Relaxed crystal structures

Ag2ZnSiSe4 (I-4), relaxed in r2SCAN:
{"group": "I-4", "cell": {"a": 5.981, "c": 10.79}, "sites": [["Ag", "2a", 0, 0, 0], ["Ag", "2c", 0, 0.5, 0.25], ["Zn", "2b", 0, 0, 0.5], ["Si", "2d", 0, 0.5, 0.75], ["Se", "8g", 0.2096, 0.2645, 0.6295]]}

ZnSiF6 (R-3), relaxed in r2SCAN:
{"group": "R-3", "cell": {"a": 4.873, "c": 12.89}, "sites": [["Zn", "3a", 0, 0, 0], ["Si", "3b", 0, 0, 0.5], ["F", "18f", 0.0342, 0.4015, 0.2424]]}

Cu2ZnSiSe2S2 (C2), relaxed in r2SCAN:
{"group": "C2", "cell": {"a": 12.006, "b": 5.363, "c": 5.373, "beta": 116.04}, "sites": [["Cu", "4c", 0.2502, 0, 0.2811], ["Zn", "2a", 0, 0.4911, 0], ["Si", "2b", 0, 0.0148, 0.5], ["Se", "4c", 0.1277, 0.7682, 0.8631], ["S", "4c", 0.1204, 0.2381, 0.3859]]}

Cu2ZnSiSe2S2 (Pc), relaxed in r2SCAN:
{"group": "Pn", "cell": {"a": 7.625, "b": 6.54, "c": 6.254, "beta": 89.98}, "sites": [["Cu", "2a", 0.245, 0.1917, 0], ["Zn", "2a", 0.7497, 0.1852, 0.0003], ["Cu", "2a", -0.0057, 0.364, 0.5225], ["Si", "2a", -0.0028, 0.6672, 0.0109], ["S", "2a", 0.0003, 0.3605, 0.8859], ["S", "2a", -0.0057, 0.6746, 0.3561], ["Se", "2a", 0.2433, 0.8316, 0.8923], ["Se", "2a", 0.75, 0.8247, 0.8846]]}
